Relaxed surfaces of SrLuCuS3 (Cmcm)

Miller indices refer to the conventional cell with roughly a = 3.9 Å, b = 12.9 Å, c = 10.0 Å. A slab's termination, or an adsorbate's site, needn't be the most stable one. Unless it was free, the lattice is the bulk crystal's, which may come from another functional.

A (130) slab (8 Cu, 8 Lu, 24 S and 8 Sr atoms), relaxed in r2SCAN:
48
Lattice="8.7257 0 0 0 10.0115 0 0 0 26.4771" pbc="T T F"
S 2.775 7.509 8.24
Cu 5.026 7.509 8.153
Sr 8.511 7.509 8.375
S 6.114 5.624 8.595
S 6.114 9.393 8.595
Lu 3.59 5.061 9.107
Lu 3.59 9.956 9.107
S 0.968 0.572 9.171
S 0.968 4.434 9.171
S 4.236 2.503 9.392
Sr 7.294 2.503 9.456
Cu 1.945 2.503 9.974
Cu 2.524 7.509 10.588
S 0.233 7.509 11.211
Sr 5.998 7.509 11.164
S 3.536 5.673 11.597
S 3.536 9.345 11.597
Lu 0.904 0.018 11.784
Lu 0.904 4.988 11.784
S 7.052 0.651 12.042
S 7.052 4.354 12.042
S 1.654 2.503 12.382
Sr 4.633 2.503 12.378
Cu 8.092 2.503 12.934
Cu 8.617 7.509 13.543
Sr 3.351 7.509 14.099
S 6.33 7.509 14.095
S 0.932 5.657 14.435
S 0.932 9.36 14.435
Lu 7.08 5.024 14.693
Lu 7.08 9.994 14.693
S 4.448 0.667 14.88
S 4.448 4.339 14.88
Sr 1.986 2.503 15.313
S 7.751 2.503 15.266
Cu 5.46 2.503 15.889
Cu 6.039 7.509 16.504
Sr 0.69 7.509 17.021
S 3.748 7.509 17.086
S 7.016 5.578 17.306
S 7.016 9.439 17.306
Lu 4.394 0.055 17.37
Lu 4.394 4.95 17.37
S 1.87 0.618 17.882
S 1.87 4.387 17.882
Sr 8.199 2.503 18.102
S 5.209 2.503 18.237
Cu 2.958 2.503 18.324

A (011) slab (6 Cu, 6 Lu, 18 S and 6 Sr atoms), relaxed in r2SCAN:
36
Lattice="3.8883 0 0 0 16.3925 0 0 0 27.7398" pbc="T T F"
Cu 0 3.158 7.964
S 1.944 4.271 8.326
S 0 0.9 8.403
S 1.944 8.499 9.314
Lu 1.944 1.984 9.749
Sr 0 5.873 9.878
Lu 0 10.225 9.932
S 1.944 12.096 9.857
Sr 0 14.377 10.161
S 1.944 16.182 11.362
S 0 3.06 11.465
Cu 1.944 8.436 11.606
Cu 0 0.856 12.14
S 1.944 6.236 12.299
S 0 9.55 12.44
S 0 13.608 13.266
Sr 1.944 3.18 13.714
Lu 0 7.221 13.87
Lu 1.944 15.417 13.87
Sr 1.944 11.262 14.026
S 0 0.834 14.473
S 0 4.892 15.3
S 1.944 8.205 15.44
Cu 0 13.586 15.6
Cu 1.944 6.006 16.133
S 0 11.382 16.275
S 1.944 14.652 16.377
Sr 0 0.065 17.579
Lu 0 4.216 17.808
S 1.944 2.346 17.883
Sr 0 8.568 17.862
Lu 1.944 12.457 17.99
S 1.944 5.942 18.426
S 0 13.542 19.336
S 1.944 10.171 19.414
Cu 0 11.283 19.776

A (010) slab (8 Cu, 8 Lu, 24 S and 8 Sr atoms), relaxed in r2SCAN:
48
Lattice="7.7765 0 0 0 10.0115 0 0 0 28.425" pbc="T T F"
Sr 7.711 7.509 8.202
Sr 1.927 2.503 8.318
S 1.9 5.526 9.137
S 1.9 9.491 9.137
S 5.869 5.595 9.238
S 5.869 9.422 9.238
S 3.945 2.503 10.105
S 7.709 2.503 10.134
Cu 2.036 7.509 10.451
Cu 5.7 7.509 10.5
Lu 3.91 0.001 10.937
Lu 3.91 5.005 10.937
Lu 7.755 0.039 11.026
Lu 7.755 4.967 11.026
Cu 1.949 2.503 11.436
Cu 5.816 2.503 11.467
S 0.037 7.509 11.821
S 3.857 7.509 11.868
S 1.965 0.617 12.753
S 5.808 0.616 12.772
S 1.965 4.389 12.753
S 5.808 4.39 12.772
Sr 1.936 7.509 14.142
Sr 5.844 7.509 14.127
Sr 0.009 2.503 14.283
Sr 3.877 2.503 14.298
S 3.912 5.622 15.653
S 7.756 5.623 15.672
S 3.912 9.396 15.653
S 7.756 9.394 15.672
S 1.907 2.503 16.604
S 5.864 2.503 16.557
Cu 3.904 7.509 16.958
Cu 7.772 7.509 16.989
Lu 1.966 5.045 17.399
Lu 1.966 9.972 17.399
Lu 5.81 -0.001 17.488
Lu 5.81 5.006 17.488
Cu 4.021 2.503 17.925
Cu 7.685 2.503 17.974
S 2.012 7.509 18.291
S 5.776 7.509 18.32
S 3.852 0.59 19.187
S 3.852 4.416 19.187
S 0.044 0.52 19.288
S 0.044 4.485 19.288
Sr 0.017 7.509 20.107
Sr 2.01 2.503 20.223

A (001) slab (8 Cu, 8 Lu, 24 S and 8 Sr atoms), relaxed in r2SCAN with the first 30 atoms held:
48
Lattice="3.8883 0 0 0 12.98 0 0 0 35.4231" pbc="T T F"
Cu 1.944 0.367 12.706
Sr 0 3.267 12.706
S 1.944 5.524 12.706
Cu 0 6.857 12.706
Sr 1.944 9.758 12.706
S 0 12.014 12.706
S 1.944 1.748 14.559
S 0 8.238 14.559
Lu 0 0 15.209
Lu 1.944 6.49 15.209
S 0 4.742 15.858
S 1.944 11.232 15.858
S 0 0.966 17.712
Sr 1.944 3.223 17.712
Cu 0 6.123 17.712
S 1.944 7.456 17.712
Sr 0 9.713 17.712
Cu 1.944 12.613 17.712
S 0 4.742 19.565
S 1.944 11.232 19.565
Lu 0 0 20.214
Lu 1.944 6.49 20.214
S 1.944 1.748 20.864
S 0 8.238 20.864
Cu 1.944 0.367 22.717
Sr 0 3.267 22.717
S 1.944 5.524 22.717
Cu 0 6.857 22.717
Sr 1.944 9.758 22.717
S 0 12.014 22.717
S 1.944 7.484 7.602
Cu 0 6.365 7.936
Sr 0 9.503 8.33
S 1.944 11.564 9.19
S 0 4.781 9.536
Lu 1.944 6.366 10.123
Lu 0 0.03 10.304
S 1.944 1.732 10.854
S 0 8.296 10.922
S 1.944 1.806 24.501
S 0 8.222 24.569
Lu 1.944 6.52 25.119
Lu 0 12.856 25.3
S 1.944 11.271 25.887
S 0 5.074 26.233
Sr 1.944 3.013 27.093
Cu 1.944 12.855 27.487
S 0 0.994 27.821
